Relaxed structures from a DFT study of Sn(NMe2)4 adsorbed on bare Ge(100), with buckled dimers (p(2×2))

They can include metastable forms and reference structures, such as a clean host or a free molecule. Learned potentials proposed many of the starting structures, and made any amorphous part.

A slab (C8Ge56H40N4Sn), relaxed in r2SCAN+rVV10 with the first 32 atoms held:
109
Lattice="11.3135 0 0 0 11.3135 0 0 0 34" pbc="T T F"
H 3.683 0.842 5.007
H 9.322 0.855 5
H 4.815 1.974 5.007
H 10.459 1.992 5
H 0.855 3.665 5
H 6.498 3.683 5.007
H 1.992 4.802 5
H 7.63 4.815 5.007
H 3.665 6.511 5
H 9.34 6.498 5.007
H 4.802 7.649 5
H 10.472 7.63 5.007
H 0.842 9.34 5.007
H 6.511 9.322 5
H 1.974 10.472 5.007
H 7.649 10.459 5
Ge 2.828 0 5.938
Ge 8.485 0 5.938
Ge 0 2.828 5.938
Ge 5.657 2.828 5.938
Ge 2.828 5.657 5.938
Ge 8.485 5.657 5.938
Ge 0 8.485 5.938
Ge 5.657 8.485 5.938
Ge 1.414 1.414 7.353
Ge 7.071 1.414 7.353
Ge 4.243 4.243 7.353
Ge 9.899 4.243 7.353
Ge 1.414 7.071 7.353
Ge 7.071 7.071 7.353
Ge 4.243 9.899 7.353
Ge 9.899 9.899 7.353
Ge 11.295 0.011 8.761
Ge 8.508 2.796 8.761
Ge 2.802 2.86 8.755
Ge 0.014 5.654 8.759
Ge 5.644 5.675 8.764
Ge 2.869 8.44 8.757
Ge 8.44 8.529 8.764
Ge 5.678 11.294 8.762
Ge 4.25 1.439 10.082
Ge 7.071 4.229 10.097
Ge 9.883 7.093 10.083
Ge 1.437 9.88 10.072
Ge 1.412 4.262 10.242
Ge 9.883 1.384 10.252
Ge 4.275 7.076 10.274
Ge 7.046 9.901 10.284
Ge 2.903 11.249 11.419
Ge 5.693 2.792 11.489
Ge 8.485 5.669 11.452
Ge 0.006 8.493 11.474
Ge 8.432 0.029 11.741
Ge 11.287 2.848 11.656
Ge 2.827 5.672 11.712
Ge 5.643 8.494 11.784
Ge 1.473 1.323 12.887
Ge 4.318 4.181 13.036
Ge 9.738 4.204 13.031
Ge 7.23 7.036 13.047
Ge 9.812 9.744 13.047
Ge 6.973 1.491 13.114
Ge 1.447 7.228 13.078
Ge 4.17 10.006 13.108
Ge 10.611 6.343 13.831
Ge 0.654 10.545 13.802
Ge 3.491 2.095 14.069
Ge 6.387 4.966 14.128
Ge 5.279 0.392 14.608
Ge 8.105 3.153 14.617
Ge 8.921 8.025 14.63
Ge 2.41 8.985 14.61
H 1.528 4.266 14.888
H 4.117 6.697 15.114
H 0.662 2.754 15.186
H 5.615 7.583 15.45
C 1.388 3.457 15.608
N 2.664 2.756 15.844
C 4.935 6.814 15.829
N 5.672 5.54 15.975
H 1.75 0.908 16.252
H 1.735 5.965 16.305
H 0.988 3.851 16.545
H 7.422 6.525 16.601
C 2.431 1.612 16.745
Sn 4.19 4.08 16.738
H 4.529 7.144 16.787
H 3.371 1.093 16.938
H 7.346 4.809 17.045
C 6.763 5.724 16.956
H 6.93 2.65 17.099
C 1.997 6.193 17.338
H 2.358 7.23 17.344
H 6.113 1.208 17.691
H 1.976 1.944 17.681
C 6.35 2.254 17.934
N 2.983 5.267 17.877
H 6.359 6.006 17.932
H 1.076 6.162 17.936
N 5.163 3.051 18.19
H 6.988 2.262 18.828
H 3.935 6.807 19.005
H 4.143 1.424 19.123
C 3.538 5.785 19.118
C 4.373 2.488 19.273
H 3.434 3.029 19.402
H 4.341 5.149 19.49
H 2.755 5.83 19.887
H 4.939 2.569 20.211

A slab (C8Ge56H40N4Sn), relaxed in r2SCAN+rVV10 with the first 32 atoms held:
109
Lattice="11.3135 0 0 0 11.3135 0 0 0 34" pbc="T T F"
H 3.683 0.842 5.007
H 9.322 0.855 5
H 4.815 1.974 5.007
H 10.459 1.992 5
H 0.855 3.665 5
H 6.498 3.683 5.007
H 1.992 4.802 5
H 7.63 4.815 5.007
H 3.665 6.511 5
H 9.34 6.498 5.007
H 4.802 7.649 5
H 10.472 7.63 5.007
H 0.842 9.34 5.007
H 6.511 9.322 5
H 1.974 10.472 5.007
H 7.649 10.459 5
Ge 2.828 0 5.938
Ge 8.485 0 5.938
Ge 0 2.828 5.938
Ge 5.657 2.828 5.938
Ge 2.828 5.657 5.938
Ge 8.485 5.657 5.938
Ge 0 8.485 5.938
Ge 5.657 8.485 5.938
Ge 1.414 1.414 7.353
Ge 7.071 1.414 7.353
Ge 4.243 4.243 7.353
Ge 9.899 4.243 7.353
Ge 1.414 7.071 7.353
Ge 7.071 7.071 7.353
Ge 4.243 9.899 7.353
Ge 9.899 9.899 7.353
Ge 11.297 0.012 8.763
Ge 8.535 2.786 8.757
Ge 2.798 2.853 8.755
Ge 0.004 5.639 8.758
Ge 5.647 5.674 8.76
Ge 2.861 8.464 8.762
Ge 8.441 8.529 8.762
Ge 5.675 11.291 8.763
Ge 4.214 1.403 10.086
Ge 7.094 4.218 10.068
Ge 9.876 7.084 10.079
Ge 1.428 9.903 10.102
Ge 1.395 4.239 10.243
Ge 4.274 7.087 10.249
Ge 9.9 1.38 10.275
Ge 7.069 9.923 10.282
Ge 5.726 2.75 11.411
Ge 11.3 8.48 11.445
Ge 8.478 5.648 11.472
Ge 2.861 11.28 11.505
Ge 2.81 5.68 11.648
Ge 11.303 2.824 11.721
Ge 5.628 8.537 11.74
Ge 8.48 0.01 11.779
Ge 4.346 4.188 12.869
Ge 1.45 7.225 13.02
Ge 7.229 7.159 13.046
Ge 9.932 9.732 13.037
Ge 1.474 1.341 13.075
Ge 6.972 1.485 13.1
Ge 9.741 4.206 13.076
Ge 4.167 9.992 13.121
Ge 6.432 5.002 13.795
Ge 10.626 6.353 13.829
Ge 3.582 2.183 14.071
Ge 0.68 10.564 14.134
Ge 5.271 0.382 14.596
Ge 7.987 3.241 14.608
Ge 8.947 8.048 14.628
Ge 2.499 8.85 14.609
H 1.456 4.18 14.883
H 10.245 1.491 15.111
H 2.97 5.034 15.206
H 9.363 11.308 15.467
C 2.26 4.305 15.612
C 10.136 0.678 15.832
N 2.948 3.023 15.837
N 0.099 11.26 15.971
H 11.04 3.954 16.242
H 4.811 3.9 16.259
H 1.859 4.694 16.551
H 10.444 9.509 16.621
Sn 1.58 1.472 16.66
C 4.09 3.231 16.743
H 9.815 1.091 16.79
H 4.589 2.281 16.937
H 0.852 9.598 17.043
H 2.994 10.04 17.043
C 11.246 10.175 16.959
H 9.757 3.321 17.255
C 10.796 3.679 17.267
H 3.759 3.689 17.679
H 4.436 10.841 17.657
N 0.399 2.685 17.805
H 10.822 4.593 17.878
C 3.383 10.617 17.884
H 10.975 10.586 17.935
N 2.598 0.499 18.124
H 3.355 9.978 18.777
H 10.157 1.737 18.917
C 11.181 2.125 19.038
H 4.223 1.491 19.088
C 3.152 1.281 19.217
H 2.627 2.23 19.333
H 0.497 1.317 19.41
H 11.136 2.905 19.81
H 3.043 0.719 20.154

A slab (C8Ge56H40N4Sn), relaxed in r2SCAN+rVV10 with the first 32 atoms held:
109
Lattice="11.3135 0 0 0 11.3135 0 0 0 34" pbc="T T F"
H 3.683 0.842 5.007
H 9.322 0.855 5
H 4.815 1.974 5.007
H 10.459 1.992 5
H 0.855 3.665 5
H 6.498 3.683 5.007
H 1.992 4.802 5
H 7.63 4.815 5.007
H 3.665 6.511 5
H 9.34 6.498 5.007
H 4.802 7.649 5
H 10.472 7.63 5.007
H 0.842 9.34 5.007
H 6.511 9.322 5
H 1.974 10.472 5.007
H 7.649 10.459 5
Ge 2.828 0 5.938
Ge 8.485 0 5.938
Ge 0 2.828 5.938
Ge 5.657 2.828 5.938
Ge 2.828 5.657 5.938
Ge 8.485 5.657 5.938
Ge 0 8.485 5.938
Ge 5.657 8.485 5.938
Ge 1.414 1.414 7.353
Ge 7.071 1.414 7.353
Ge 4.243 4.243 7.353
Ge 9.899 4.243 7.353
Ge 1.414 7.071 7.353
Ge 7.071 7.071 7.353
Ge 4.243 9.899 7.353
Ge 9.899 9.899 7.353
Ge 2.881 8.44 8.746
Ge 5.647 0.001 8.767
Ge 11.299 0.015 8.756
Ge 8.518 2.808 8.761
Ge 2.792 2.861 8.769
Ge 0.022 5.62 8.757
Ge 5.654 5.671 8.766
Ge 8.444 8.523 8.757
Ge 1.472 9.903 10.05
Ge 4.222 1.441 10.123
Ge 7.083 4.228 10.114
Ge 9.886 7.063 10.052
Ge 9.913 1.42 10.244
Ge 7.036 9.917 10.245
Ge 1.399 4.242 10.282
Ge 4.25 7.044 10.258
Ge 0.037 8.465 11.351
Ge 2.781 0.037 11.501
Ge 5.616 2.875 11.505
Ge 8.473 5.712 11.489
Ge 8.429 0.058 11.665
Ge 2.85 5.626 11.733
Ge 5.609 8.521 11.711
Ge 11.309 2.806 11.752
Ge 9.994 9.854 12.798
Ge 7.022 6.975 13.034
Ge 1.477 7.253 12.99
Ge 1.506 1.377 13.135
Ge 7.066 1.601 13.067
Ge 4.263 4.13 13.12
Ge 9.689 4.175 13.053
Ge 4.05 9.899 13.063
Ge 4.919 0.728 13.84
Ge 10.749 6.223 13.806
Ge 9.014 8.002 14.057
Ge 0.565 10.612 14.165
Ge 6.241 5.044 14.344
Ge 3.237 2.403 14.652
Ge 8.028 3.267 14.699
Ge 2.388 8.89 14.659
H 9.348 0.618 15.036
H 5.217 7.58 15.364
H 10.695 1.625 15.597
H 6.704 9.947 15.625
C 10.081 0.749 15.835
H 3.91 6.516 15.916
N 10.932 10.859 15.946
N 5.89 5.716 16.054
C 4.956 6.82 16.106
H 6.821 0.265 16.321
Sn 9.481 9.143 16.369
C 6.79 10.501 16.565
H 1.204 0.62 16.845
H 9.546 0.94 16.768
H 0.936 7.918 16.829
H 6.305 3.898 17.02
H 4.578 4.314 17
H 11.259 6.448 16.969
C 0.588 11.05 17.046
C 5.597 4.727 17.079
H 4.985 7.295 17.095
H 1.238 10.18 17.129
H 5.871 10.319 17.138
N 7.952 10.067 17.31
C 0.259 7.372 17.493
N 10.454 8.201 17.911
H 0.062 11.19 17.994
H 5.694 5.188 18.07
H 9.199 6.507 18.319
H 0.84 7.06 18.37
H 8.157 0.535 18.456
C 8.115 10.753 18.572
C 9.557 7.443 18.779
H 8.686 8.039 19.052
H 9.029 10.429 19.075
H 7.269 10.536 19.24
H 10.09 7.174 19.698

A slab (C8Ge56H40N4Sn), relaxed in r2SCAN+rVV10 with the first 32 atoms held:
109
Lattice="11.3135 0 0 0 11.3135 0 0 0 34" pbc="T T F"
H 3.683 0.842 5.007
H 9.322 0.855 5
H 4.815 1.974 5.007
H 10.459 1.992 5
H 0.855 3.665 5
H 6.498 3.683 5.007
H 1.992 4.802 5
H 7.63 4.815 5.007
H 3.665 6.511 5
H 9.34 6.498 5.007
H 4.802 7.649 5
H 10.472 7.63 5.007
H 0.842 9.34 5.007
H 6.511 9.322 5
H 1.974 10.472 5.007
H 7.649 10.459 5
Ge 2.828 0 5.938
Ge 8.485 0 5.938
Ge 0 2.828 5.938
Ge 5.657 2.828 5.938
Ge 2.828 5.657 5.938
Ge 8.485 5.657 5.938
Ge 0 8.485 5.938
Ge 5.657 8.485 5.938
Ge 1.414 1.414 7.353
Ge 7.071 1.414 7.353
Ge 4.243 4.243 7.353
Ge 9.899 4.243 7.353
Ge 1.414 7.071 7.353
Ge 7.071 7.071 7.353
Ge 4.243 9.899 7.353
Ge 9.899 9.899 7.353
Ge 2.803 2.857 8.743
Ge 11.305 0.004 8.769
Ge 8.531 2.796 8.756
Ge 0.001 5.649 8.761
Ge 5.639 5.682 8.763
Ge 2.86 8.465 8.773
Ge 8.442 8.522 8.759
Ge 5.675 11.277 8.757
Ge 4.212 1.395 10.055
Ge 7.087 4.229 10.066
Ge 9.86 7.08 10.094
Ge 1.432 9.898 10.13
Ge 1.418 4.26 10.223
Ge 9.909 1.39 10.26
Ge 4.274 7.097 10.272
Ge 7.052 9.887 10.278
Ge 5.703 2.749 11.368
Ge 8.425 5.688 11.479
Ge 11.295 8.468 11.486
Ge 2.857 11.312 11.518
Ge 0.031 2.833 11.674
Ge 2.825 5.674 11.674
Ge 8.477 11.305 11.717
Ge 5.624 8.523 11.803
Ge 4.364 4.136 12.825
Ge 6.886 1.363 13.008
Ge 9.843 4.298 12.966
Ge 1.518 1.434 13.099
Ge 7.22 7.11 13.115
Ge 1.472 7.231 13.077
Ge 9.857 9.746 13.072
Ge 4.171 10.047 13.142
Ge 10.637 6.404 13.878
Ge 0.704 10.575 13.852
Ge 7.915 3.283 14.128
Ge 3.608 2.251 14.198
Ge 6.192 5.078 14.156
Ge 2.429 8.964 14.616
Ge 5.298 0.378 14.689
Ge 8.917 8.065 14.713
H 2.425 4.966 14.938
H 1.23 3.701 15.29
H 8.638 0.856 15.576
H 10.162 1.77 15.675
C 2.116 4.221 15.673
N 8.365 2.912 15.91
N 3.206 3.251 15.914
C 9.135 1.69 16.077
H 5.378 7.455 16.159
H 9.975 4.275 16.27
Sn 5.062 4.495 16.5
H 8.345 4.919 16.53
C 8.958 4.019 16.63
H 1.853 4.742 16.597
H 1.832 1.836 16.667
H 3.985 8.203 16.939
C 2.782 2.299 16.96
H 9.216 1.445 17.143
H 3.528 1.516 17.082
C 4.773 7.45 17.071
H 5.714 1.554 17.266
N 4.204 6.14 17.309
H 9.039 3.772 17.695
H 2.651 2.81 17.917
H 5.417 7.781 17.902
C 6.013 2.089 18.169
H 7.112 2.077 18.196
N 5.477 3.435 18.201
H 2.429 6.695 18.295
C 3.34 6.104 18.466
H 3.045 5.079 18.703
H 5.65 1.523 19.039
C 6.048 4.2 19.296
H 7.149 4.179 19.297
H 5.727 5.241 19.256
H 3.828 6.517 19.364
H 5.714 3.781 20.255

A slab (C8Ge56H40N4Sn), relaxed in r2SCAN+rVV10 with the first 32 atoms held:
109
Lattice="11.3135 0 0 0 11.3135 0 0 0 34" pbc="T T F"
H 3.683 0.842 5.007
H 9.322 0.855 5
H 4.815 1.974 5.007
H 10.459 1.992 5
H 0.855 3.665 5
H 6.498 3.683 5.007
H 1.992 4.802 5
H 7.63 4.815 5.007
H 3.665 6.511 5
H 9.34 6.498 5.007
H 4.802 7.649 5
H 10.472 7.63 5.007
H 0.842 9.34 5.007
H 6.511 9.322 5
H 1.974 10.472 5.007
H 7.649 10.459 5
Ge 2.828 0 5.938
Ge 8.485 0 5.938
Ge 0 2.828 5.938
Ge 5.657 2.828 5.938
Ge 2.828 5.657 5.938
Ge 8.485 5.657 5.938
Ge 0 8.485 5.938
Ge 5.657 8.485 5.938
Ge 1.414 1.414 7.353
Ge 7.071 1.414 7.353
Ge 4.243 4.243 7.353
Ge 9.899 4.243 7.353
Ge 1.414 7.071 7.353
Ge 7.071 7.071 7.353
Ge 4.243 9.899 7.353
Ge 9.899 9.899 7.353
Ge 11.301 0.013 8.758
Ge 8.52 2.794 8.756
Ge 2.8 2.858 8.76
Ge 0.006 5.655 8.761
Ge 5.65 5.666 8.761
Ge 2.869 8.449 8.76
Ge 8.435 8.532 8.764
Ge 5.671 11.291 8.758
Ge 4.248 1.426 10.083
Ge 7.096 4.23 10.088
Ge 9.869 7.094 10.086
Ge 1.445 9.902 10.082
Ge 9.902 1.391 10.248
Ge 1.403 4.258 10.242
Ge 4.271 7.065 10.256
Ge 7.038 9.908 10.281
Ge 5.7 2.795 11.451
Ge 8.465 5.689 11.479
Ge 0.004 8.502 11.451
Ge 2.874 11.291 11.468
Ge 8.455 0.027 11.722
Ge 11.284 2.857 11.681
Ge 2.827 5.663 11.691
Ge 5.644 8.471 11.761
Ge 4.356 4.173 12.949
Ge 1.467 1.377 12.985
Ge 9.716 4.202 13.046
Ge 1.414 7.205 13.031
Ge 9.821 9.747 13.034
Ge 7.076 1.58 13.075
Ge 7.199 7.046 13.082
Ge 4.082 9.886 13.081
Ge 10.589 6.335 13.809
Ge 0.644 10.563 13.824
Ge 3.457 2.238 14.159
Ge 6.307 5.013 14.193
Ge 5.245 0.416 14.259
Ge 8.927 8.037 14.627
Ge 2.332 8.91 14.627
Ge 8.085 3.236 14.694
H 2.193 4.727 15.147
H 3.696 6.181 15.205
H 4.96 7.413 15.265
H 0.972 3.472 15.393
C 1.884 3.919 15.811
C 4.534 6.551 15.796
N 2.949 2.911 15.932
H 7.609 0.871 15.957
N 5.547 5.503 15.97
N 5.66 0.075 16.052
H 7.558 10.417 16.172
C 7.062 0.055 16.43
H 1.592 1.333 16.371
H 3.884 10.32 16.446
H 7.035 6.938 16.476
H 5.346 9.331 16.509
C 4.938 10.331 16.728
C 2.476 1.821 16.803
H 1.643 4.329 16.794
H 4.167 6.903 16.762
H 3.264 1.077 16.927
C 6.604 6.01 16.867
Sn 5.05 3.441 16.976
H 7.406 5.273 16.956
H 7.147 0.19 17.516
H 2.212 2.225 17.785
H 5 10.478 17.815
H 2.889 5.727 17.884
H 6.185 6.202 17.86
N 4.152 4.237 18.66
C 3.193 5.298 18.838
H 2.28 4.942 19.345
H 3.596 6.118 19.456
H 5.251 2.836 19.777
C 4.522 3.638 19.924
H 3.653 3.203 20.444
H 4.974 4.371 20.611

The free adsorbate (C8H24N4Sn), relaxed in r2SCAN+rVV10:
37
C8H24N4Sn
Sn 0.005 -0.001 0.009
C 1.893 -2.311 0.356
N 1.259 -1.207 1.046
C 2.071 -0.671 2.118
H 2.089 -3.134 1.056
H 2.856 -2.039 -0.106
H 1.24 -2.697 -0.43
H 1.58 0.191 2.575
H 3.072 -0.353 1.784
H 2.218 -1.428 2.9
C 0.253 1.963 -2.284
N 0.983 1.191 -1.301
C 2.221 1.82 -0.893
H 0.024 2.987 -1.945
H -0.689 1.47 -2.532
H 0.838 2.054 -3.209
H 2.884 1.953 -1.758
H 2.074 2.813 -0.438
H 2.748 1.193 -0.17
C -1.456 0.301 2.644
N -0.952 1.005 1.484
C -1.754 2.157 1.131
H -2.507 -0.014 2.535
H -0.857 -0.59 2.841
H -1.404 0.945 3.533
H -2.8 1.902 0.895
H -1.329 2.669 0.264
H -1.774 2.876 1.961
C -2.41 -1.677 -0.629
N -1.277 -0.987 -1.206
C -0.817 -1.582 -2.442
H -3.258 -1.668 -1.326
H -2.734 -1.18 0.288
H -2.198 -2.731 -0.386
H -1.602 -1.525 -3.209
H -0.548 -2.646 -2.335
H 0.058 -1.049 -2.819
